Relaxed structures from a DFT study of these cases:
- tetrakis(dimethylamido)hafnium adsorbed on a full inhibitor layer of acetic acid (bound by AcOH → C2H3O2* + ½ H2; 6.8 per nm²) on bare Co(0001)
- the reaction Hf(NMe2)4 → C8H23HfN4* + H* (by C-H scission; Hf(NMe2)4 = tetrakis(dimethylamido)hafnium) at a full inhibitor layer of acetic acid (bound by AcOH → C2H3O2* + ½ H2; 6.8 per nm²) on bare Co(0001)
- the reaction [C2H3O2]* + Hf(NMe2)4 → NMe2* + [C2H3O2]Hf(NMe2)3* (Hf(NMe2)4 = tetrakis(dimethylamido)hafnium) at a full inhibitor layer of acetic acid (bound by AcOH → C2H3O2* + ½ H2; 6.8 per nm²) on bare Co(0001)
- the reaction Hf(NMe2)4 → Hf(NMe2)3* + NMe2* (Hf(NMe2)4 = tetrakis(dimethylamido)hafnium) at a full inhibitor layer of acetic acid (bound by AcOH → C2H3O2* + ½ H2; 6.8 per nm²) on bare Co(0001)
- tetrakis(dimethylamido)hafnium adsorbed on a full inhibitor layer of acetic acid (bound by AcOH → C2H3O2* + ½ H2; 6.8 per nm²), less one molecule per cell, on bare Co(0001)
- the reaction Hf(NMe2)4 → Hf(NMe2)3* + NMe2* (Hf(NMe2)4 = tetrakis(dimethylamido)hafnium) at a full inhibitor layer of acetic acid (bound by AcOH → C2H3O2* + ½ H2; 6.8 per nm²), less one molecule per cell, on bare Co(0001)
- the reaction Hf(NMe2)4 → C8H23HfN4* + H* (by C-H scission; Hf(NMe2)4 = tetrakis(dimethylamido)hafnium) at a full inhibitor layer of acetic acid (bound by AcOH → C2H3O2* + ½ H2; 6.8 per nm²), less one molecule per cell, on bare Co(0001)
- the reaction [C2H3O2]* + Hf(NMe2)4 → NMe2* + [C2H3O2]Hf(NMe2)3* (Hf(NMe2)4 = tetrakis(dimethylamido)hafnium) at a full inhibitor layer of acetic acid (bound by AcOH → C2H3O2* + ½ H2; 6.8 per nm²), less one molecule per cell, on bare Co(0001)

They can include metastable forms and reference structures, such as a clean host or a free molecule. Learned potentials proposed many of the starting structures, and made any amorphous part.

A slab (C28Co112H54HfN4O20, net moment 202.5 μB), relaxed in r2SCAN+rVV10 with the first 56 atoms held:
219
Lattice="13.0347 0 0 -6.5174 11.2884 0 0 0 30" pbc="T T F"
Co 3.724 0.537 6
Co 10.242 0.537 6
Co -0.466 1.344 6
Co 6.052 1.344 6
Co 1.862 2.15 6
Co 8.38 2.15 6
Co 4.19 2.957 6
Co 10.707 2.957 6
Co 0 3.763 6
Co 6.517 3.763 6
Co 2.328 4.569 6
Co 8.845 4.569 6
Co -1.862 5.375 6
Co 4.655 5.375 6
Co 0.465 6.182 6
Co 6.983 6.182 6
Co -3.724 6.988 6
Co 2.793 6.988 6
Co -1.397 7.794 6
Co 5.121 7.794 6
Co 0.931 8.601 6
Co 7.448 8.601 6
Co -3.259 9.407 6
Co 3.259 9.407 6
Co -0.931 10.213 6
Co 5.586 10.213 6
Co -5.121 11.02 6
Co 1.397 11.02 6
Co 5.121 0.269 8.001
Co 11.638 0.269 8.001
Co 0.931 1.075 8.001
Co 7.448 1.075 8.001
Co 3.259 1.881 8.001
Co 9.776 1.881 8.001
Co -0.931 2.688 8.001
Co 5.586 2.688 8.001
Co 1.397 3.494 8.001
Co 7.914 3.494 8.001
Co 3.724 4.3 8.001
Co 10.242 4.3 8.001
Co -0.465 5.107 8.001
Co 6.052 5.107 8.001
Co 1.862 5.913 8.001
Co 8.38 5.913 8.001
Co -2.328 6.719 8.001
Co 4.19 6.719 8.001
Co 0 7.526 8.001
Co 6.517 7.526 8.001
Co -4.19 8.332 8.001
Co 2.328 8.332 8.001
Co -1.862 9.138 8.001
Co 4.655 9.138 8.001
Co 0.466 9.945 8.001
Co 6.983 9.945 8.001
Co -3.724 10.751 8.001
Co 2.793 10.751 8.001
Co -0.48 1.352 10.039
Co 1.886 2.171 10.028
Co 8.38 2.166 10.02
Co 2.336 4.572 10.03
Co 0.449 6.205 10.044
Co 2.815 7.016 10.028
Co 5.131 7.805 10.049
Co 7.474 8.607 10.026
Co -5.089 11.022 10.021
Co 3.742 0.547 10.119
Co 10.254 0.526 10.052
Co 6.034 1.348 10.07
Co 4.204 2.965 10.07
Co 10.726 2.982 10.051
Co -0.009 3.765 10.062
Co 6.532 3.759 10.069
Co 8.857 4.57 10.091
Co -1.871 5.393 10.079
Co 4.659 5.367 10.063
Co 7.002 6.174 10.059
Co -3.703 6.983 10.088
Co -1.387 7.81 10.109
Co 0.94 8.612 10.109
Co -3.233 9.427 10.073
Co 3.271 9.417 10.078
Co -0.913 10.227 10.094
Co 5.584 10.217 10.056
Co 1.413 11.003 10.067
Co 0.934 1.111 11.867
Co 7.448 1.08 11.893
Co 9.794 1.862 11.892
Co 1.904 5.949 11.863
Co 6.579 7.564 11.936
Co 7.002 9.988 11.898
Co 11.692 0.247 12.04
Co 3.177 1.914 12.044
Co -0.941 2.632 12.025
Co 5.57 2.731 12.027
Co 7.937 3.438 12.04
Co 1.365 3.563 11.984
Co 3.663 4.31 12
Co 10.275 4.294 12.044
Co -0.439 5.124 11.989
Co 6.062 5.121 11.995
Co 8.363 5.861 12.026
Co 4.287 6.727 12.005
Co -4.175 8.306 12.004
Co 2.394 8.291 12.032
Co 4.684 9.122 12.021
Co -1.863 9.172 12.047
Co -3.749 10.763 12.04
Co 2.82 10.783 12.042
Co 5.13 0.319 12.096
Co -2.321 6.723 12.088
Co 0.037 7.519 12.061
Co 0.5 9.959 12.073
O 0.579 4.44 13.697
O 5.2 6.009 13.736
O 7.657 8.132 13.676
O 2.481 7.714 13.945
O 5.654 11.211 13.947
O 2.54 1.823 13.956
O -0.657 2.616 14.024
O 5.56 2.774 13.981
O 8.292 2.993 13.954
O 10.196 4.167 13.997
O 3.501 4.589 14.006
O 8.046 5.963 14.04
O 0.288 7.287 14.024
O -1.983 9.112 13.973
O 4.872 9.116 13.994
O 0.701 10.071 14.037
O -4.17 10.878 13.981
O 2.687 11.096 14.002
O 5.184 0.573 14.054
O -2.403 6.918 14.055
C 2.313 0.716 14.539
C -0.028 3.593 14.461
C 4.407 5.303 14.47
C 7.774 7.1 14.452
C 5.358 1.694 14.599
C 9.29 3.498 14.552
C 1.416 7.399 14.56
C -2.187 8.037 14.594
C 5.272 10.166 14.555
C 1.673 10.626 14.601
C 0.056 3.858 15.928
C 4.635 5.38 15.946
C 7.528 7.368 15.899
C 1.918 0.772 15.987
H 0.836 0.926 16.019
C 9.425 3.234 16.024
C 1.551 7.097 16.027
H 6.461 7.562 16.02
C 5.328 1.768 16.1
H 9.944 2.278 16.142
H -0.373 4.844 16.112
H 5.652 5.038 16.15
H 1.963 6.09 16.119
C -2.173 8.132 16.096
C 5.326 10.193 16.059
C 1.637 10.758 16.1
H 1.106 3.887 16.225
H 8.057 8.274 16.19
H 4.554 6.418 16.27
H 8.217 0.526 16.369
H 4.618 2.535 16.407
H -1.143 8.302 16.418
H -2.746 9.008 16.405
H 6.365 10.104 16.381
H 4.942 11.146 16.421
H 5.056 0.807 16.529
H 2.399 1.608 16.492
H 6.313 2.069 16.462
H -0.48 3.101 16.495
H 8.447 3.162 16.498
H 10.023 4.011 16.495
H 3.92 4.762 16.484
H 7.827 6.525 16.518
H 0.585 7.12 16.527
H 2.247 7.79 16.497
H 4.755 9.365 16.477
H 0.72 10.33 16.497
H 2.505 10.26 16.534
H -4.362 11.121 16.485
H -2.557 7.229 16.565
H -1.158 10.398 17.738
H -1.728 5.486 17.811
H 8.859 5.368 18.167
H -4.283 8.755 18.309
H 0.543 8.754 18.634
H -2.58 10.758 18.727
H -5.219 10.169 18.817
C -1.516 10.508 18.771
C -1.623 5.604 18.899
H 7.088 8.549 18.865
C -5.017 9.111 19.047
H -0.711 6.185 19.072
H 5.53 0.083 19.205
C 9.047 5.502 19.244
H -1.463 4.599 19.32
N -2.775 6.254 19.484
N -1.3 9.304 19.537
C 0.107 8.973 19.622
H 9.099 4.495 19.686
H 8.183 6.014 19.674
H 0.692 9.796 20.061
H 0.264 8.092 20.256
Hf -2.677 8.072 20.406
N -4.514 8.926 20.393
H 6.637 8.831 21.345
H -5.672 10.443 21.297
C 7.593 9.373 21.403
N -2.094 7.75 22.327
H -5.023 9.212 22.397
H -2.539 5.708 22.475
H -1.494 9.758 22.507
C -2.102 6.511 23.072
C -1.509 8.833 23.092
H -1.085 6.202 23.359
H -0.472 8.611 23.388
H -2.684 6.601 24.002
H -2.074 9.03 24.015

A slab (C28Co112H54HfN4O20, net moment 202.8 μB), relaxed in r2SCAN+rVV10 with the first 56 atoms held:
219
Lattice="13.0347 0 0 -6.5174 11.2884 0 0 0 30" pbc="T T F"
Co 3.724 0.537 6
Co 10.242 0.537 6
Co -0.466 1.344 6
Co 6.052 1.344 6
Co 1.862 2.15 6
Co 8.38 2.15 6
Co 4.19 2.957 6
Co 10.707 2.957 6
Co 0 3.763 6
Co 6.517 3.763 6
Co 2.328 4.569 6
Co 8.845 4.569 6
Co -1.862 5.375 6
Co 4.655 5.375 6
Co 0.465 6.182 6
Co 6.983 6.182 6
Co -3.724 6.988 6
Co 2.793 6.988 6
Co -1.397 7.794 6
Co 5.121 7.794 6
Co 0.931 8.601 6
Co 7.448 8.601 6
Co -3.259 9.407 6
Co 3.259 9.407 6
Co -0.931 10.213 6
Co 5.586 10.213 6
Co -5.121 11.02 6
Co 1.397 11.02 6
Co 5.121 0.269 8.001
Co 11.638 0.269 8.001
Co 0.931 1.075 8.001
Co 7.448 1.075 8.001
Co 3.259 1.881 8.001
Co 9.776 1.881 8.001
Co -0.931 2.688 8.001
Co 5.586 2.688 8.001
Co 1.397 3.494 8.001
Co 7.914 3.494 8.001
Co 3.724 4.3 8.001
Co 10.242 4.3 8.001
Co -0.465 5.107 8.001
Co 6.052 5.107 8.001
Co 1.862 5.913 8.001
Co 8.38 5.913 8.001
Co -2.328 6.719 8.001
Co 4.19 6.719 8.001
Co 0 7.526 8.001
Co 6.517 7.526 8.001
Co -4.19 8.332 8.001
Co 2.328 8.332 8.001
Co -1.862 9.138 8.001
Co 4.655 9.138 8.001
Co 0.466 9.945 8.001
Co 6.983 9.945 8.001
Co -3.724 10.751 8.001
Co 2.793 10.751 8.001
Co -0.473 1.356 10.02
Co 1.893 2.166 10.028
Co 8.391 2.162 10.028
Co 2.345 4.57 10.036
Co 7.006 6.18 10.04
Co 2.819 7.001 10.03
Co 7.466 8.617 10.04
Co 3.734 0.549 10.107
Co 10.244 0.542 10.059
Co 6.037 1.354 10.066
Co 4.21 2.961 10.081
Co 10.719 2.977 10.074
Co -0.01 3.762 10.057
Co 6.527 3.764 10.06
Co 8.864 4.583 10.076
Co -1.86 5.396 10.07
Co 4.651 5.377 10.091
Co 0.464 6.197 10.054
Co -3.698 6.989 10.081
Co -1.386 7.805 10.102
Co 5.117 7.797 10.064
Co 0.919 8.616 10.069
Co -3.23 9.43 10.061
Co 3.28 9.432 10.053
Co -0.919 10.231 10.091
Co 5.6 10.199 10.088
Co -5.11 10.997 10.066
Co 1.411 11.005 10.068
Co 0.939 1.119 11.861
Co 7.446 1.068 11.887
Co 1.904 5.947 11.911
Co 6.561 7.559 11.91
Co 2.34 8.347 11.926
Co 11.651 0.28 11.975
Co 9.774 1.906 11.981
Co -0.93 2.626 12.016
Co 5.618 2.718 12.041
Co 7.951 3.481 11.994
Co 1.386 3.568 11.966
Co 3.693 4.27 12.018
Co 10.296 4.328 12.024
Co -0.426 5.105 11.988
Co 6.073 5.116 11.971
Co 8.366 5.882 12.017
Co 0.019 7.509 12.033
Co -4.188 8.323 11.97
Co 4.638 9.103 12.017
Co -1.862 9.17 12.035
Co -3.74 10.76 12.035
Co 2.824 10.789 12.044
Co 5.135 0.31 12.071
Co 3.186 1.9 12.055
Co -2.315 6.733 12.085
Co 4.293 6.713 12.116
Co 0.506 9.949 12.062
Co 6.966 10.026 12.124
O 2.509 7.109 13.587
O 8.707 2.597 13.73
O 0.59 4.396 13.716
O 7.616 8.151 13.655
O 5.276 5.925 13.78
O 6.005 10.874 13.787
O 5.231 0.517 14.035
O 2.616 1.794 13.98
O -0.625 2.552 14.038
O 5.794 2.68 14.02
O 10.237 4.196 14.022
O 3.637 4.434 14.042
O 8.087 5.999 14.037
O -1.939 9.109 13.964
O 0.755 9.981 14.026
O -4.07 10.847 13.99
O 2.74 11.007 14.035
O -2.363 6.918 14.058
O 0.342 7.29 14.062
O 4.735 9.057 14.051
C 7.78 7.128 14.441
C 1.516 7.16 14.424
C 9.458 3.342 14.472
C 0.026 3.519 14.474
C 4.538 5.152 14.505
C 5.354 10.032 14.515
C 2.416 0.68 14.555
C 5.508 1.599 14.609
C -2.14 8.039 14.591
C 1.726 10.52 14.612
C 9.363 3.118 15.948
C 0.205 3.733 15.942
C 1.882 7.04 15.868
C 7.564 7.404 15.893
C 2.059 0.717 16.014
C 4.836 5.151 15.973
H 6.509 7.643 16.038
C 5.38 10.278 15.992
H 0.98 0.873 16.084
C 5.483 1.617 16.116
H 5.85 4.77 16.106
H 2.189 6.008 16.052
H 2.735 7.686 16.081
C -2.078 8.124 16.092
C 1.662 10.607 16.115
H 11.537 0.002 16.183
H 9.628 2.081 16.162
H 1.271 3.662 16.171
H -0.124 4.745 16.18
H 8.143 8.282 16.179
H 8.329 3.273 16.264
H 8.094 0.367 16.404
H 4.662 2.257 16.441
H 4.807 6.17 16.36
H -1.027 8.018 16.372
H -2.423 9.104 16.428
H 6.408 10.216 16.351
H 5.345 0.613 16.512
H 2.553 1.542 16.522
H 6.405 2.053 16.502
H -0.356 3.005 16.524
H 10.022 3.796 16.485
H 4.131 4.523 16.513
H 7.841 6.547 16.502
H 1.038 7.287 16.508
H 4.765 9.55 16.518
H 0.797 10.063 16.487
H -4.206 11.059 16.488
H -2.644 7.327 16.57
H 2.578 10.22 16.56
H -1.756 5.479 17.453
H -4.715 9.616 18.067
H 8.945 5.438 18.407
H -0.455 6.152 18.447
H -0.582 9.157 18.39
C -1.39 5.585 18.485
H 1.065 8.586 18.702
H -2.969 11.274 18.678
H -1.152 4.571 18.847
H 8.119 8.174 19.064
C -4.674 9.241 19.1
C 0.227 9.155 19.134
H 0.562 10.199 19.243
N -2.356 6.244 19.329
C 9.435 5.505 19.391
H 9.592 4.474 19.746
N -3.377 9.459 19.699
H -5.474 9.749 19.66
C -3.014 10.862 19.698
H 8.73 5.981 20.082
H -2.033 11.008 20.16
H 2.777 0.18 20.26
Hf -2.161 7.978 20.392
N -0.228 8.594 20.389
H 1.682 8.034 21.1
C 0.797 8.613 21.405
H 1.139 9.637 21.619
H -1.641 5.764 22.227
N -2.724 7.566 22.301
H 0.417 8.186 22.335
H -3.93 9.234 22.688
C -2.273 6.334 22.916
H -3.117 5.687 23.202
C -3.591 8.32 23.179
H 8.553 7.74 23.467
H -1.686 6.524 23.827
H -3.077 8.603 24.11

A slab (C20Co112H30O20, net moment 202.8 μB), relaxed in r2SCAN+rVV10 with the first 56 atoms held:
182
Lattice="13.0347 0 0 -6.5174 11.2884 0 0 0 25" pbc="T T F"
Co 3.724 0.537 6
Co 10.242 0.537 6
Co -0.466 1.344 6
Co 6.052 1.344 6
Co 1.862 2.15 6
Co 8.38 2.15 6
Co 4.19 2.957 6
Co 10.707 2.957 6
Co 0 3.763 6
Co 6.517 3.763 6
Co 2.328 4.569 6
Co 8.845 4.569 6
Co -1.862 5.375 6
Co 4.655 5.375 6
Co 0.465 6.182 6
Co 6.983 6.182 6
Co -3.724 6.988 6
Co 2.793 6.988 6
Co -1.397 7.794 6
Co 5.121 7.794 6
Co 0.931 8.601 6
Co 7.448 8.601 6
Co -3.259 9.407 6
Co 3.259 9.407 6
Co -0.931 10.213 6
Co 5.586 10.213 6
Co -5.121 11.02 6
Co 1.397 11.02 6
Co 5.121 0.269 8.001
Co 11.638 0.269 8.001
Co 0.931 1.075 8.001
Co 7.448 1.075 8.001
Co 3.259 1.881 8.001
Co 9.776 1.881 8.001
Co -0.931 2.688 8.001
Co 5.586 2.688 8.001
Co 1.397 3.494 8.001
Co 7.914 3.494 8.001
Co 3.724 4.3 8.001
Co 10.242 4.3 8.001
Co -0.465 5.107 8.001
Co 6.052 5.107 8.001
Co 1.862 5.913 8.001
Co 8.38 5.913 8.001
Co -2.328 6.719 8.001
Co 4.19 6.719 8.001
Co 0 7.526 8.001
Co 6.517 7.526 8.001
Co -4.19 8.332 8.001
Co 2.328 8.332 8.001
Co -1.862 9.138 8.001
Co 4.655 9.138 8.001
Co 0.466 9.945 8.001
Co 6.983 9.945 8.001
Co -3.724 10.751 8.001
Co 2.793 10.751 8.001
Co -0.471 1.356 10.021
Co 1.892 2.165 10.031
Co 8.391 2.163 10.027
Co 2.344 4.568 10.038
Co 7.007 6.179 10.039
Co 2.82 7.001 10.026
Co 7.467 8.618 10.042
Co 3.281 9.437 10.045
Co 3.733 0.548 10.109
Co 10.245 0.544 10.059
Co 6.036 1.354 10.065
Co 4.208 2.961 10.081
Co 10.72 2.976 10.073
Co -0.008 3.762 10.06
Co 6.526 3.764 10.057
Co 8.862 4.584 10.075
Co -1.859 5.395 10.065
Co 4.65 5.377 10.092
Co 0.465 6.198 10.053
Co -3.698 6.989 10.079
Co -1.385 7.807 10.103
Co 5.117 7.796 10.064
Co 0.919 8.616 10.067
Co -3.229 9.431 10.064
Co -0.919 10.23 10.094
Co 5.602 10.2 10.087
Co -5.108 10.997 10.069
Co 1.41 11.006 10.067
Co 0.94 1.119 11.864
Co 7.446 1.067 11.886
Co 1.904 5.944 11.909
Co 6.56 7.558 11.908
Co 2.344 8.349 11.919
Co 11.651 0.281 11.972
Co 9.773 1.906 11.982
Co -0.93 2.625 12.017
Co 5.617 2.716 12.038
Co 7.95 3.482 11.991
Co 1.384 3.566 11.976
Co 3.693 4.268 12.018
Co 10.294 4.327 12.018
Co -0.424 5.105 11.986
Co 6.074 5.118 11.969
Co 8.367 5.884 12.018
Co 0.026 7.511 12.034
Co -4.185 8.323 11.969
Co 4.639 9.104 12.014
Co -1.862 9.168 12.047
Co -3.739 10.759 12.042
Co 2.824 10.788 12.041
Co 5.134 0.306 12.071
Co 3.185 1.898 12.057
Co -2.31 6.73 12.07
Co 4.293 6.713 12.118
Co 0.506 9.948 12.064
Co 6.964 10.024 12.126
O 2.527 7.095 13.575
O 8.702 2.596 13.729
O 0.575 4.404 13.731
O 7.618 8.166 13.653
O 5.287 5.917 13.778
O 5.996 10.878 13.786
O 5.225 0.514 14.032
O 2.608 1.795 13.981
O -0.647 2.563 14.042
O 5.794 2.676 14.014
O 10.225 4.202 14.014
O 3.644 4.431 14.042
O 8.097 6.018 14.046
O -2.33 6.883 14.033
O -1.945 9.083 13.985
O 4.731 9.055 14.048
O 0.752 9.986 14.028
O -4.078 10.85 14
O 2.738 11.009 14.03
O 0.368 7.296 14.068
C 7.787 7.148 14.445
C 1.543 7.159 14.422
C 9.438 3.358 14.468
C -0.022 3.546 14.484
C 4.549 5.146 14.504
C 5.341 10.037 14.512
C 2.401 0.685 14.56
C 5.501 1.597 14.604
C -2.111 7.994 14.589
C 1.723 10.526 14.611
C 9.315 3.173 15.948
C 1.928 7.047 15.861
C 7.574 7.429 15.898
C 2.02 0.735 16.015
C 0.065 3.802 15.956
C 4.85 5.145 15.971
H 2.223 6.013 16.047
H 6.518 7.667 16.041
C 5.349 10.293 15.987
H 0.943 0.909 16.061
C 5.463 1.623 16.109
H 5.864 4.76 16.1
H 2.794 7.681 16.052
C -2.013 8.028 16.09
C 1.66 10.628 16.114
H 11.493 0.014 16.165
H 9.607 2.151 16.199
H 8.27 3.303 16.235
H -0.336 4.8 16.15
H 8.151 8.31 16.182
H 1.117 3.797 16.251
H -0.95 7.992 16.336
H 8.096 0.391 16.391
H 4.638 2.263 16.422
H 4.827 6.163 16.358
H 6.373 10.245 16.356
H 5.323 0.621 16.509
H 2.516 1.561 16.52
H 6.381 2.063 16.501
H -0.487 3.054 16.521
H 9.943 3.886 16.477
H 4.145 4.519 16.513
H 7.849 6.573 16.508
H -2.507 7.167 16.539
H 1.1 7.311 16.515
H -2.417 8.962 16.478
H 4.735 9.563 16.511
H 0.796 10.089 16.496
H -4.268 11.079 16.506
H 2.578 10.244 16.559

A slab (C28Co112H54HfN4O20, net moment 202 μB), relaxed in r2SCAN+rVV10 with the first 56 atoms held:
219
Lattice="13.0347 0 0 -6.5174 11.2884 0 0 0 30" pbc="T T F"
Co 3.724 0.537 6
Co 10.242 0.537 6
Co -0.466 1.344 6
Co 6.052 1.344 6
Co 1.862 2.15 6
Co 8.38 2.15 6
Co 4.19 2.957 6
Co 10.707 2.957 6
Co 0 3.763 6
Co 6.517 3.763 6
Co 2.328 4.569 6
Co 8.845 4.569 6
Co -1.862 5.375 6
Co 4.655 5.375 6
Co 0.465 6.182 6
Co 6.983 6.182 6
Co -3.724 6.988 6
Co 2.793 6.988 6
Co -1.397 7.794 6
Co 5.121 7.794 6
Co 0.931 8.601 6
Co 7.448 8.601 6
Co -3.259 9.407 6
Co 3.259 9.407 6
Co -0.931 10.213 6
Co 5.586 10.213 6
Co -5.121 11.02 6
Co 1.397 11.02 6
Co 5.121 0.269 8.001
Co 11.638 0.269 8.001
Co 0.931 1.075 8.001
Co 7.448 1.075 8.001
Co 3.259 1.881 8.001
Co 9.776 1.881 8.001
Co -0.931 2.688 8.001
Co 5.586 2.688 8.001
Co 1.397 3.494 8.001
Co 7.914 3.494 8.001
Co 3.724 4.3 8.001
Co 10.242 4.3 8.001
Co -0.465 5.107 8.001
Co 6.052 5.107 8.001
Co 1.862 5.913 8.001
Co 8.38 5.913 8.001
Co -2.328 6.719 8.001
Co 4.19 6.719 8.001
Co 0 7.526 8.001
Co 6.517 7.526 8.001
Co -4.19 8.332 8.001
Co 2.328 8.332 8.001
Co -1.862 9.138 8.001
Co 4.655 9.138 8.001
Co 0.466 9.945 8.001
Co 6.983 9.945 8.001
Co -3.724 10.751 8.001
Co 2.793 10.751 8.001
Co 10.243 0.537 10.019
Co 8.377 2.172 10.022
Co 10.722 2.986 10.034
Co 0.011 3.766 9.994
Co 2.357 4.561 10.026
Co 0.477 6.204 10.036
Co 7.016 6.186 10.021
Co 2.817 6.986 10.028
Co 3.279 9.427 10.04
Co 3.74 0.548 10.112
Co -0.429 1.348 10.051
Co 6.036 1.359 10.064
Co 1.892 2.13 10.077
Co 4.199 2.959 10.081
Co 6.531 3.772 10.05
Co 8.856 4.583 10.096
Co -1.874 5.398 10.061
Co 4.652 5.374 10.097
Co -3.705 7.014 10.136
Co -1.387 7.795 10.1
Co 5.111 7.799 10.06
Co 0.912 8.612 10.075
Co 7.49 8.641 10.077
Co -3.237 9.42 10.071
Co -0.925 10.23 10.094
Co 5.607 10.203 10.067
Co -5.114 11.024 10.099
Co 1.396 11.001 10.058
Co 11.614 0.313 11.921
Co 7.454 1.065 11.888
Co 9.763 1.902 11.882
Co -0.959 2.688 11.948
Co 1.38 3.497 11.925
Co -0.447 5.07 11.918
Co 1.876 5.882 11.938
Co 6.533 7.562 11.873
Co 2.358 8.32 11.894
Co 5.617 2.747 12.005
Co 7.957 3.456 12.045
Co 3.686 4.268 12.037
Co 10.281 4.328 12.029
Co 6.079 5.14 11.953
Co 8.361 5.897 12.033
Co 0.038 7.475 12.04
Co -1.834 9.146 12.019
Co 4.639 9.158 12.024
Co -3.714 10.748 12.018
Co 2.809 10.792 11.999
Co 5.208 0.284 12.079
Co 0.935 1.133 12.054
Co 3.26 1.881 12.094
Co -2.285 6.717 12.099
Co 4.272 6.716 12.118
Co -4.238 8.328 12.122
Co 0.551 9.9 12.089
Co 6.924 10.001 12.084
H 0.948 4.798 12.914
O 2.609 7.097 13.532
O 11.46 1.596 13.602
O 5.341 5.956 13.771
O 8.414 2.982 13.948
O -1.725 9.065 13.943
O -3.748 10.811 13.94
O 5.739 0.537 13.994
O 5.768 2.77 13.965
O 10.331 4.13 14.007
O 8.162 5.868 14.006
O 4.645 8.967 14.022
O 2.743 11.157 13.97
O 0.579 1.416 14.102
O 3.202 1.709 14.096
O 3.68 4.498 14.068
O -2.146 6.875 14.095
O 0.474 7.187 14.117
O -4.61 8.085 14.065
O 0.978 9.794 14.058
O 6.603 10.042 14.061
C -0.616 1.406 14.439
C 1.67 7.155 14.422
C 4.629 5.175 14.503
C 2.968 0.574 14.593
C 5.81 1.667 14.558
C 9.375 3.531 14.558
H -0.029 4.286 14.618
C 8.294 6.96 14.615
C -1.862 8.002 14.592
C 5.661 9.423 14.614
C 1.868 10.498 14.595
C -0.354 4.68 15.578
H -1.217 5.33 15.589
H 2.124 3.86 15.69
C 2.131 7.133 15.842
H 11.079 0.621 15.876
C 12.006 1.195 15.861
C 5.016 5.097 15.949
H 3.013 7.766 15.938
H 6.028 4.689 15.981
C 2.937 0.398 16.089
C 5.977 1.697 16.053
C 9.346 3.453 16.063
H 2.43 6.109 16.076
C 8.33 6.895 16.121
C -1.658 8.137 16.076
C 5.755 9.169 16.1
C 1.921 10.559 16.102
H -0.747 8.716 16.233
H -1.23 2.172 16.306
H 6.922 2.189 16.286
H 1.181 2.501 16.286
H 5.795 8.09 16.256
H 8.502 0.311 16.421
H -0.244 0.697 16.425
H 9.315 2.408 16.376
H 8.436 3.94 16.419
H 5.029 6.092 16.397
H 9.241 6.364 16.404
H 2.824 10.051 16.446
H -2.785 10.992 16.362
H -4.532 11.224 16.358
H 5.964 0.693 16.47
H 5.176 2.291 16.491
C 1.485 3.522 16.512
H 10.212 3.949 16.5
H 4.342 4.441 16.497
H 7.482 6.323 16.497
H 1.338 7.44 16.522
H -2.492 8.701 16.495
H 6.651 9.622 16.517
H 1.049 10.088 16.548
H 3.071 1.336 16.621
H -1.588 7.172 16.576
H 8.338 7.89 16.56
H 4.87 9.546 16.614
N 0.308 4.391 16.678
H 2.071 3.504 17.441
H 3.067 5.611 18.163
H 11.208 2.45 18.546
Hf -0.036 4.783 18.735
H 9.173 5.664 18.7
H -2.517 7.719 18.758
H 12.269 1.086 18.885
H 9.923 4.123 19.128
N -1.785 5.76 19.075
C 2.867 6.055 19.138
H 3.053 7.136 19.054
H -0.798 7.625 19.143
C -1.148 2.031 19.297
C 9.939 5.195 19.332
C -1.775 7.185 19.365
N -0.071 2.953 19.601
N 1.514 5.776 19.562
H 3.601 5.65 19.85
H 1.349 1.469 20.094
H 11.289 1.792 20.188
H 9.637 5.342 20.379
H -2.006 7.383 20.423
C 0.885 2.372 20.52
H 1.68 3.085 20.746
C 1.235 6.314 20.883
H 1.337 7.408 20.911
H 0.212 6.072 21.197
H 0.41 2.077 21.467
H 1.915 5.894 21.638
